Relaxed structures from a DFT study of interstitial O near the interface of amorphous HfO2 on amorphous In3GaZn2O8

They can include metastable forms and reference structures, such as a clean host or a free molecule. Learned potentials proposed many of the starting structures, and made any amorphous part.

A periodic cell (Ga10Hf40In30O161Zn20), relaxed in r2SCAN:
261
Lattice="11 0 0 0 11 0 0 0 26.6804" pbc="T T T"
O 4.35 5.749 0.328
In 1.727 9.259 0.271
O 5.066 0.036 0.538
O 3.474 8.265 0.728
Ga 0.827 4.092 0.757
O 10.504 5.401 0.919
In 9.619 1.842 0.957
Zn 5.056 1.901 1.105
O 0.412 7.784 1.134
O 7 5.305 1.425
Zn 6.903 7.393 1.428
O 7.418 9.66 1.479
O 8.851 7.344 1.584
In 9.606 9.393 1.795
O 0.576 2.62 1.922
O 0.689 10.215 1.903
In 1.866 0.958 2
O 1.939 5.058 1.989
In 4.86 9.508 1.956
In 3.653 6.511 2.109
Zn 7.209 0.428 2.263
In 8.878 5.263 2.336
O 3.557 2.164 2.425
Ga 0.729 6.457 2.419
O 9.225 0.411 2.479
O 6.42 2.282 2.519
Zn 5.933 4.13 2.472
O 9.132 3.198 2.756
O 5.381 7.611 2.76
O 3.121 10.409 2.929
Zn 3.019 3.804 3.294
O 2.114 7.34 3.304
O 4.592 5.022 3.467
O 5.779 10.711 3.533
O 10.499 5.913 3.67
In 1.527 9.25 3.7
Zn 4.24 0.857 3.824
O 10.254 9.079 3.884
Zn 7.75 2.429 3.971
In 10.983 3.379 3.979
O 0.683 1.261 4.244
O 7.873 5.609 4.23
In 9.932 0.118 4.507
In 5.758 6.576 4.66
In 9.226 7.366 4.662
O 1.844 3.93 4.787
O 7.995 0.683 4.94
O 7.273 8.088 4.865
In 6.628 9.937 5.308
O 3.483 1.34 5.474
O 9.767 3.633 5.626
O 7.031 3.085 5.675
O 3.828 6.9 5.668
Ga 8.064 4.641 5.849
O 1.839 9.293 5.754
In 1.526 1.15 6.21
In 2.6 5.255 6.207
O 4.731 9.697 6.314
O 6.299 5.502 6.358
O 10.649 0.025 6.502
O 9.883 7.927 6.543
Ga 3.344 8.456 6.513
Ga 4.238 0.398 6.881
Zn 5.477 3.572 6.855
In 7.61 1.411 6.953
Zn 0.305 9.156 6.96
O 7.449 10.334 7.194
O 5.549 1.551 7.397
O 8.807 5.301 7.435
O 0.99 5.524 7.439
O 3.806 4.214 7.488
In 10.564 3.963 7.644
O 2.713 0.283 7.878
O 0.836 2.244 7.894
Ga 9.127 7.042 7.925
O 9.066 2.305 8.068
Zn 6.343 6.046 8.168
O 2.837 8.071 8.251
In 10.3 0.555 8.542
O 7.52 7.537 8.738
O 6.319 4.058 8.783
O 0.485 9.739 8.839
Zn 1.452 6.71 8.938
In 7.012 9.655 9.082
Zn 2.121 1.909 9.318
O 10.406 7.006 9.263
Zn 5.403 1.268 9.402
In 4.301 4.426 9.543
In 2.623 9.774 9.499
O 4.95 10.338 9.587
O 7.271 1.158 9.679
In 8.003 3.329 9.724
O 9.043 10 9.711
O 3.975 2.4 9.849
O 10.03 4.219 9.768
O 5.261 6.404 9.816
O 2.631 5.629 10.185
Ga 10.503 8.778 10.238
O 10.422 1.17 10.496
O 2.298 0.422 10.718
Ga 9.782 5.886 10.741
O 1.336 8.013 10.694
In 6.995 7.045 10.997
O 1.643 2.929 11.126
O 7.988 5.235 11.137
In 3.733 7.181 11.066
In 8.519 0.53 11.232
O 6.644 9.076 11.163
O 9.152 7.637 11.309
In 10.599 3.004 11.557
O 3.537 9.13 11.615
Ga 5.141 10.095 11.564
O 8.486 2.659 11.727
Zn 0.753 0.366 11.831
In 3.55 1.877 11.892
O 4.064 4.044 12.002
In 2.021 4.752 12.038
O 10.856 5.22 12.127
O 10.786 9.678 12.058
O 5.423 0.854 12.224
O 5.373 6.739 12.527
In 1.338 8.361 12.779
Zn 8.066 4.179 12.859
O 8.063 10.681 13.034
O 10.806 1.497 13.129
O 2.559 6.56 13.106
In 9.112 8.772 13.079
Ga 5.032 5.032 13.169
O 2.602 0.968 13.536
O 5.206 9.823 13.697
O 6.423 4.04 13.758
O 10.701 7.48 13.834
O 1.214 3.887 13.86
O 7.701 7.661 14.03
Zn 5.845 8.006 14.01
Hf 6.353 0.397 14.218
Hf 10.947 5.549 14.299
Zn 3.367 10.338 14.336
O 9.194 4.542 14.375
Zn 9.759 0.747 14.644
Hf 1.2 2.018 14.668
O 2.24 8.734 14.687
O 4.312 5.192 14.891
O 5.202 1.917 15.078
Hf 3.131 6.842 15.167
O 8.078 0.416 15.389
O 0.485 10.987 15.355
O 10.443 2.432 15.65
Zn 8.239 6.739 15.572
Hf 5.829 3.881 15.743
O 1.459 5.79 15.732
O 4.848 7.881 15.686
O 2.465 2.431 16.196
O 9.958 5.954 16.199
O 5.847 10.76 16.194
O 7.489 2.792 16.347
O 3.081 10.818 16.251
Hf 9.238 3.848 16.401
O 6.915 5.465 16.376
Hf 1.331 9.828 16.691
Hf 4.354 1.229 16.85
O 7.61 7.991 17.035
O 2.463 7.308 17.133
Hf 5.723 8.935 17.218
Hf 7.806 0.897 17.316
O 4.687 3.413 17.329
O 10.859 8.268 17.386
O 0.099 4.113 17.569
Hf 0.539 6.305 17.578
O 2.966 8.578 17.621
O 9.541 10.688 17.631
Hf 1.994 3.306 17.905
O 8.637 4.672 18.188
O 5.978 1.329 18.318
O 9.226 2.08 18.256
Hf 7.085 6.047 18.349
Hf 9.053 8.828 18.323
O 7.274 10.08 18.53
O 1.274 10.769 18.476
O 5.397 7.458 18.559
O 4.599 10.042 18.627
O 3.357 1.913 18.676
O 2.148 5.123 18.738
O 0.865 2.191 19.16
Hf 10.471 0.581 19.254
O 6.009 4.822 19.347
Hf 5.232 3.031 19.441
Hf 10.037 3.696 19.437
O 10.7 5.914 19.488
O 8.378 7.207 19.474
Hf 3.75 8.263 19.59
O 1.598 7.779 19.852
O 10.039 9.5 19.987
Hf 2.501 0.731 20.121
Hf 5.974 10.848 20.055
O 6.809 2.392 20.514
Hf 1.56 5.821 20.622
O 9.794 1.981 20.719
O 8.681 4.535 20.706
O 3.687 6.542 20.661
O 4.508 1.099 20.754
O 2.746 9.804 20.827
O 0.627 0.226 21.02
O 5.131 9.145 21.014
O 0.43 4.048 21.071
Hf 9.318 6.363 21.142
O 4.315 3.722 21.159
Hf 0.727 9.107 21.221
O 7.412 10.704 21.404
O 2.286 1.986 21.736
O 0.112 7.011 21.891
Hf 7.499 3.473 21.98
Hf 0.293 2.196 22.092
O 8.043 7.621 22.086
Hf 4.418 5.519 22.249
O 6.433 5.204 22.401
O 2.27 5.657 22.53
Hf 4.145 2.195 22.669
Hf 3.917 9.207 22.681
Hf 8.226 9.532 22.675
O 10.236 9.413 22.812
O 1.982 8.59 22.862
O 8.891 5.384 23.075
O 4.192 0.106 23.164
O 6.196 2.377 23.262
O 8.906 2.628 23.277
O 4.803 7.401 23.303
O 4.035 4.078 23.643
O 0.605 0.696 23.738
O 0.435 3.278 23.835
Hf 7.286 6.589 23.805
Hf 1.356 6.874 23.821
O 7.289 8.648 24.277
O 8.624 10.926 24.269
O 3.211 1.89 24.599
Hf 9.722 4.233 24.558
Hf 7.532 1.712 24.681
Hf 10.52 10.265 24.703
O 6.142 0.199 24.936
O 10.95 5.919 24.922
O 3.773 9.245 24.891
O 5.776 5.811 25.002
O 2.812 6.317 25.053
Hf 4.133 0.176 25.302
Hf 1.167 1.916 25.28
O 0.59 8.515 25.253
O 8.043 3.515 25.496
O 8.431 6.248 25.49
Hf 3.848 4.316 25.611
Hf 4.498 7.389 25.591
Hf 7.291 9.897 26.08
O 10.842 0.581 26.216
O 10.593 3.137 26.211
O 9.296 9.155 26.226
O 2.16 3.528 26.303
Zn 6.75 4.683 26.306
O 5.289 3.15 26.358
Hf 10.045 7.123 26.362
O 2.381 0.326 26.528
O 7.928 0.971 26.65
O 6.043 8.304 26.57

A periodic cell (Ga10Hf40In30O161Zn20), relaxed in r2SCAN:
261
Lattice="11 0 0 0 11 0 0 0 26.6804" pbc="T T T"
O 4.337 5.728 0.34
In 1.715 9.246 0.263
O 5.049 0.006 0.518
Ga 0.833 4.081 0.743
O 3.459 8.25 0.734
O 10.5 5.389 0.916
In 9.615 1.838 0.956
Zn 5.054 1.876 1.073
O 0.391 7.784 1.133
O 6.99 5.298 1.437
Zn 6.896 7.39 1.427
O 7.406 9.641 1.476
O 8.843 7.333 1.59
In 9.6 9.384 1.795
O 0.565 2.616 1.914
O 0.686 10.212 1.898
In 1.861 0.956 1.991
O 1.933 5.045 1.987
In 4.852 9.498 1.956
In 3.649 6.498 2.121
Zn 7.21 0.425 2.24
In 8.87 5.258 2.341
O 3.552 2.168 2.391
Ga 0.721 6.448 2.405
O 9.22 0.402 2.476
O 6.398 2.272 2.52
Zn 5.911 4.117 2.464
O 9.122 3.192 2.764
O 5.377 7.603 2.762
O 3.121 10.413 2.925
Zn 3.017 3.79 3.3
O 2.102 7.33 3.299
O 4.588 5.014 3.48
O 5.788 10.71 3.517
O 10.502 5.902 3.669
In 1.526 9.245 3.685
Zn 4.261 0.873 3.787
O 10.253 9.084 3.888
Zn 7.727 2.435 3.974
In 10.979 3.398 3.978
O 0.683 1.275 4.229
O 7.885 5.616 4.243
In 9.938 0.127 4.506
In 5.776 6.577 4.662
In 9.238 7.367 4.674
O 1.848 3.927 4.799
O 8.002 0.697 4.945
O 7.286 8.098 4.856
In 6.645 9.949 5.296
O 3.507 1.395 5.429
O 9.786 3.65 5.643
O 7.049 3.103 5.694
O 3.842 6.914 5.651
O 1.843 9.297 5.734
Ga 8.089 4.655 5.868
In 1.542 1.195 6.179
In 2.617 5.267 6.203
O 4.74 9.725 6.277
O 6.328 5.529 6.376
O 10.664 0.057 6.505
Ga 3.358 8.477 6.482
O 9.903 7.932 6.553
Ga 4.26 0.438 6.822
Zn 5.504 3.606 6.893
Zn 0.312 9.184 6.944
In 7.639 1.427 6.964
O 7.452 10.35 7.19
O 5.568 1.57 7.394
O 3.834 4.269 7.509
O 8.84 5.319 7.454
O 1.018 5.543 7.451
In 10.583 3.988 7.667
O 2.732 0.308 7.806
O 0.856 2.274 7.877
Ga 9.183 7.05 7.956
O 9.082 2.326 8.095
Zn 6.356 6.1 8.18
O 2.86 8.097 8.224
In 10.351 0.597 8.561
O 6.342 4.121 8.819
O 7.571 7.554 8.756
O 0.495 9.743 8.832
Zn 1.506 6.72 8.948
In 7.052 9.672 9.078
Zn 2.139 1.982 9.298
O 10.474 7.043 9.302
Zn 5.409 1.273 9.386
In 2.634 9.823 9.424
In 4.322 4.504 9.571
O 4.955 10.33 9.606
O 7.275 1.177 9.701
O 9.072 10.044 9.708
O 4.012 2.461 9.814
In 8.026 3.364 9.752
O 10.059 4.244 9.8
O 5.247 6.509 9.817
O 2.655 5.667 10.245
Ga 10.507 8.823 10.239
O 10.466 1.187 10.53
O 2.311 0.46 10.601
O 1.514 8.073 10.707
Ga 9.818 5.902 10.778
In 6.999 7.063 11.005
O 1.667 2.985 11.098
In 3.698 7.295 11.096
O 6.718 9.11 11.149
In 8.557 0.568 11.244
O 8.016 5.272 11.157
O 9.192 7.663 11.319
In 10.642 3.01 11.624
Ga 5.231 10.137 11.559
O 8.514 2.694 11.748
In 3.581 1.931 11.826
Zn 0.841 0.378 11.867
O 3.603 9.237 11.851
O 4.092 4.079 12.043
O 10.829 9.666 12.046
In 2.054 4.763 12.107
O 5.429 0.894 12.235
O 10.895 5.243 12.174
O 5.352 6.803 12.515
In 1.27 8.276 12.816
Zn 8.099 4.224 12.883
In 9.113 8.792 13.092
O 8.119 10.721 13.052
O 10.808 1.498 13.184
Ga 4.985 5.132 13.227
O 2.532 6.566 13.237
O 2.459 0.924 13.251
O 5.376 9.819 13.671
O 6.442 4.193 13.753
Zn 3.384 10.145 13.798
O 1.249 3.831 13.914
O 10.67 7.453 13.906
O 7.741 7.63 14.045
Zn 5.891 7.991 14.024
Hf 6.379 0.43 14.238
O 9.259 4.503 14.404
Hf 0.018 5.505 14.372
Zn 9.754 0.775 14.678
Hf 1.283 1.871 14.722
O 2.207 8.768 14.714
O 5.273 2.014 15.024
O 4.334 5.313 14.974
O 3.141 0.305 15.387
O 8.082 0.385 15.43
Hf 3.109 6.975 15.36
O 0.459 10.914 15.417
Zn 8.339 6.734 15.588
O 10.525 2.407 15.704
Hf 5.877 3.94 15.714
O 4.856 7.994 15.677
O 1.492 5.845 15.862
O 2.472 2.565 16.243
O 5.804 10.813 16.203
O 7.52 2.789 16.343
O 10.009 5.908 16.253
Hf 9.289 3.819 16.433
O 6.978 5.479 16.369
Hf 1.205 9.629 16.718
O 3.024 10.712 16.725
Hf 4.36 1.358 16.787
O 7.614 7.964 17.04
Hf 5.775 8.952 17.204
Hf 7.772 0.911 17.338
O 4.786 3.402 17.324
O 2.429 7.81 17.291
O 10.727 8.248 17.388
O 0.095 4.111 17.662
Hf 0.613 6.375 17.671
O 9.467 10.663 17.686
Hf 1.962 3.328 17.965
O 8.591 4.625 18.219
O 5.941 1.276 18.333
O 9.221 2.063 18.271
Hf 7.047 6.009 18.346
O 5.272 7.37 18.404
Hf 8.974 8.803 18.376
O 7.201 10.023 18.536
O 1.206 10.565 18.536
O 4.493 9.85 18.589
O 3.364 1.95 18.692
O 2.164 5.194 18.735
O 0.877 2.062 19.126
Hf 10.445 0.537 19.269
O 5.957 4.831 19.381
Hf 3.587 8.127 19.389
Hf 5.244 2.999 19.451
Hf 9.986 3.668 19.463
O 10.644 5.883 19.528
O 8.294 7.175 19.502
O 1.47 7.715 19.767
O 9.958 9.459 20.045
Hf 2.482 0.667 20.063
Hf 5.875 10.688 20.053
O 6.822 2.441 20.528
O 4.499 1.03 20.727
O 9.8 1.935 20.738
Hf 1.497 5.779 20.665
O 3.604 6.563 20.673
O 2.713 9.706 20.75
O 8.686 4.511 20.762
O 0.621 0.173 21.03
O 0.482 3.972 21.018
O 5.085 9.016 20.952
O 4.281 3.681 21.155
Hf 9.269 6.358 21.158
Hf 0.692 9.073 21.201
O 7.325 10.665 21.389
O 2.288 1.91 21.701
O 0.079 6.971 21.907
Hf 7.46 3.484 22.024
Hf 0.312 2.13 22.087
O 8.006 7.621 22.105
Hf 4.38 5.482 22.227
O 6.393 5.208 22.405
Hf 4.132 2.139 22.65
O 2.237 5.626 22.553
Hf 3.889 9.13 22.602
Hf 8.195 9.536 22.673
O 1.943 8.555 22.831
O 10.207 9.398 22.817
O 4.189 0.026 23.123
O 8.84 5.376 23.105
O 6.165 2.357 23.275
O 8.868 2.614 23.301
O 4.775 7.359 23.3
O 4.012 4.044 23.632
O 0.593 0.667 23.735
O 0.421 3.244 23.812
Hf 7.241 6.594 23.818
Hf 1.334 6.862 23.84
O 7.255 8.655 24.273
O 8.598 10.925 24.271
Hf 9.714 4.196 24.549
O 3.193 1.827 24.555
Hf 7.5 1.709 24.705
Hf 10.491 10.246 24.703
O 6.118 0.184 24.933
O 10.913 5.902 24.916
O 3.719 9.196 24.875
O 5.741 5.782 25.009
O 2.783 6.293 25.071
Hf 4.11 0.117 25.266
Hf 1.163 1.888 25.276
O 0.57 8.498 25.25
O 8.046 3.507 25.524
O 8.379 6.278 25.513
Hf 3.859 4.304 25.602
Hf 4.466 7.372 25.599
Hf 7.266 9.883 26.08
O 10.825 0.57 26.211
O 10.598 3.125 26.201
O 9.276 9.146 26.224
O 5.301 3.127 26.331
O 2.168 3.499 26.289
Zn 6.755 4.692 26.313
Hf 10.017 7.109 26.362
O 2.367 0.31 26.511
O 6.024 8.284 26.562
O 7.905 0.96 26.668

A periodic cell (Ga10Hf40In30O161Zn20), relaxed in r2SCAN:
261
Lattice="11 0 0 0 11 0 0 0 26.6804" pbc="T T T"
O 4.345 5.738 0.331
In 1.724 9.252 0.267
O 5.068 0.008 0.515
Ga 0.838 4.085 0.747
O 3.47 8.259 0.729
O 10.507 5.394 0.913
In 9.622 1.836 0.956
Zn 5.066 1.875 1.081
O 0.401 7.787 1.134
O 7.001 5.298 1.431
Zn 6.903 7.386 1.423
O 7.413 9.653 1.483
O 8.85 7.339 1.59
In 9.61 9.388 1.795
O 0.583 2.615 1.918
O 0.698 10.214 1.905
In 1.877 0.955 1.989
O 1.94 5.052 1.986
In 4.864 9.504 1.957
In 3.655 6.504 2.11
Zn 7.216 0.418 2.273
In 8.882 5.258 2.338
O 3.569 2.158 2.415
Ga 0.73 6.455 2.41
O 9.231 0.405 2.48
O 6.421 2.272 2.511
Zn 5.923 4.116 2.46
O 9.139 3.193 2.761
O 5.383 7.606 2.76
O 3.128 10.409 2.931
Zn 3.024 3.796 3.291
O 2.114 7.336 3.3
O 4.596 5.017 3.468
O 5.784 10.707 3.539
O 10.507 5.911 3.668
In 1.536 9.248 3.703
Zn 4.245 0.858 3.826
O 10.261 9.084 3.888
Zn 7.747 2.428 3.967
In 10.993 3.384 3.981
O 7.887 5.615 4.234
O 0.692 1.271 4.255
In 9.945 0.123 4.512
In 5.768 6.577 4.656
In 9.235 7.37 4.664
O 1.857 3.931 4.791
O 8.005 0.685 4.943
O 7.28 8.091 4.874
In 6.638 9.941 5.318
O 3.497 1.347 5.48
O 9.787 3.645 5.637
O 7.047 3.089 5.676
O 3.84 6.909 5.674
O 1.849 9.295 5.758
Ga 8.083 4.644 5.85
In 1.538 1.171 6.222
In 2.614 5.259 6.208
O 4.742 9.708 6.326
O 6.31 5.499 6.351
O 10.66 0.044 6.514
O 9.896 7.936 6.545
Ga 3.356 8.466 6.521
Ga 4.253 0.411 6.893
Zn 5.492 3.581 6.866
In 7.627 1.424 6.958
Zn 0.314 9.173 6.965
O 7.461 10.349 7.203
O 5.564 1.567 7.411
O 8.816 5.311 7.441
O 3.819 4.226 7.499
O 1.013 5.531 7.453
In 10.578 3.978 7.659
O 2.727 0.301 7.889
O 0.854 2.259 7.918
Ga 9.146 7.05 7.929
O 9.076 2.322 8.081
Zn 6.349 6.063 8.147
O 2.852 8.09 8.263
In 10.316 0.58 8.559
O 7.534 7.557 8.734
O 6.334 4.075 8.796
O 0.493 9.757 8.847
Zn 1.474 6.715 8.954
In 7.029 9.684 9.098
O 10.424 7.016 9.266
Zn 5.417 1.312 9.418
Zn 2.131 1.941 9.354
In 2.628 9.798 9.506
In 4.312 4.451 9.554
O 4.976 10.373 9.59
O 7.284 1.184 9.703
In 8.02 3.353 9.746
O 9.052 10.026 9.729
O 10.054 4.235 9.786
O 5.263 6.432 9.777
O 3.986 2.434 9.887
O 2.647 5.639 10.227
Ga 10.514 8.791 10.237
O 10.439 1.199 10.515
O 2.318 0.448 10.732
O 1.358 8.014 10.686
Ga 9.814 5.901 10.764
In 7.018 7.042 10.94
O 8.015 5.249 11.146
In 3.757 7.207 11.057
O 1.659 2.957 11.188
O 6.631 9.067 11.186
In 8.538 0.564 11.254
O 9.172 7.657 11.302
In 10.611 3.032 11.589
O 3.552 9.153 11.613
Ga 5.144 10.139 11.551
O 8.496 2.69 11.762
Zn 0.776 0.386 11.851
In 3.556 1.914 11.94
O 4.059 4.067 12.079
In 2.041 4.791 12.11
O 10.821 9.688 12.05
O 5.43 0.886 12.234
O 10.879 5.233 12.162
O 5.392 6.732 12.477
In 1.354 8.334 12.769
Zn 8.043 4.217 12.893
O 8.076 10.691 13.042
O 10.822 1.509 13.15
In 9.165 8.795 13.077
O 2.606 6.599 13.207
Ga 4.961 5.106 13.265
O 2.604 0.967 13.575
O 5.229 9.85 13.695
O 6.393 4.114 13.792
O 10.716 7.479 13.836
Zn 5.987 8.096 13.754
O 1.229 3.92 13.946
O 7.788 7.667 14.031
Hf 6.363 0.434 14.231
O 9.2 4.581 14.399
Hf 10.972 5.579 14.365
Zn 3.368 10.331 14.371
Zn 9.766 0.747 14.656
Hf 1.191 2.029 14.7
O 2.13 8.77 14.686
O 4.262 5.243 14.994
O 5.185 1.937 15.086
O 8.083 0.459 15.392
Hf 3.118 6.996 15.368
O 0.444 10.964 15.398
Zn 8.286 6.724 15.575
O 5.277 7.609 15.573
O 10.437 2.445 15.663
Hf 5.8 3.906 15.761
O 1.49 5.924 15.816
O 4.311 8.694 15.902
O 2.46 2.421 16.23
O 10.003 5.955 16.242
O 5.896 10.819 16.223
O 3.053 10.783 16.312
O 7.476 2.812 16.376
Hf 9.249 3.872 16.426
O 6.946 5.454 16.376
Hf 1.319 9.753 16.668
Hf 4.339 1.222 16.864
O 7.681 7.942 17.068
Hf 7.776 0.94 17.32
O 2.413 7.768 17.344
Hf 5.869 8.975 17.264
O 4.671 3.406 17.355
O 10.777 8.299 17.383
O 0.133 4.127 17.598
Hf 0.638 6.427 17.657
O 9.455 10.696 17.685
Hf 2.01 3.329 17.925
O 8.623 4.668 18.215
O 5.947 1.292 18.346
O 9.236 2.1 18.251
Hf 7.08 6.027 18.347
O 5.287 7.413 18.409
Hf 9.049 8.813 18.366
O 1.266 10.675 18.488
O 4.486 9.937 18.563
O 7.211 10.022 18.556
O 3.354 1.893 18.684
O 2.179 5.19 18.735
O 0.883 2.148 19.134
Hf 10.471 0.579 19.245
Hf 10.044 3.694 19.438
O 5.967 4.842 19.351
Hf 3.573 8.171 19.355
Hf 5.234 3.019 19.451
O 10.673 5.893 19.512
O 8.329 7.197 19.513
O 1.47 7.742 19.782
O 10 9.5 20.031
Hf 2.493 0.682 20.095
Hf 5.897 10.732 20.071
O 6.817 2.462 20.523
Hf 1.519 5.797 20.649
O 4.508 1.065 20.744
O 9.814 1.959 20.716
O 8.707 4.515 20.735
O 3.623 6.613 20.655
O 2.718 9.722 20.747
O 5.099 9.066 20.939
O 0.63 0.2 21.019
O 0.475 4.008 21.048
O 4.265 3.711 21.137
Hf 9.29 6.357 21.153
Hf 0.698 9.091 21.216
O 7.344 10.694 21.408
O 2.29 1.939 21.723
O 0.091 6.987 21.908
Hf 7.492 3.497 22.011
Hf 0.308 2.158 22.09
O 8.031 7.625 22.109
Hf 4.394 5.51 22.206
O 6.406 5.215 22.387
O 2.262 5.652 22.539
Hf 3.907 9.144 22.597
Hf 4.142 2.167 22.653
Hf 8.205 9.54 22.678
O 1.96 8.574 22.839
O 10.219 9.409 22.818
O 4.186 0.045 23.122
O 8.847 5.366 23.093
O 6.185 2.374 23.266
O 8.9 2.615 23.29
O 4.798 7.373 23.287
O 4.034 4.071 23.622
O 0.599 0.68 23.736
O 0.438 3.26 23.823
Hf 7.254 6.597 23.811
Hf 1.347 6.874 23.832
O 7.263 8.66 24.276
O 8.612 10.928 24.271
O 3.212 1.853 24.564
Hf 9.726 4.209 24.551
Hf 7.519 1.713 24.689
Hf 10.504 10.256 24.706
O 6.13 0.196 24.925
O 10.928 5.913 24.912
O 3.746 9.207 24.868
O 5.757 5.793 25.006
O 2.799 6.306 25.061
Hf 4.124 0.129 25.262
Hf 1.174 1.899 25.277
O 0.58 8.506 25.251
O 8.051 3.513 25.508
O 8.399 6.278 25.501
Hf 3.864 4.313 25.594
Hf 4.483 7.382 25.593
Hf 7.274 9.897 26.085
O 10.843 0.574 26.216
O 10.602 3.127 26.206
O 9.284 9.154 26.228
O 5.298 3.14 26.346
O 2.173 3.513 26.289
Zn 6.758 4.688 26.308
Hf 10.029 7.116 26.36
O 2.384 0.316 26.512
O 6.036 8.291 26.568
O 7.921 0.966 26.654
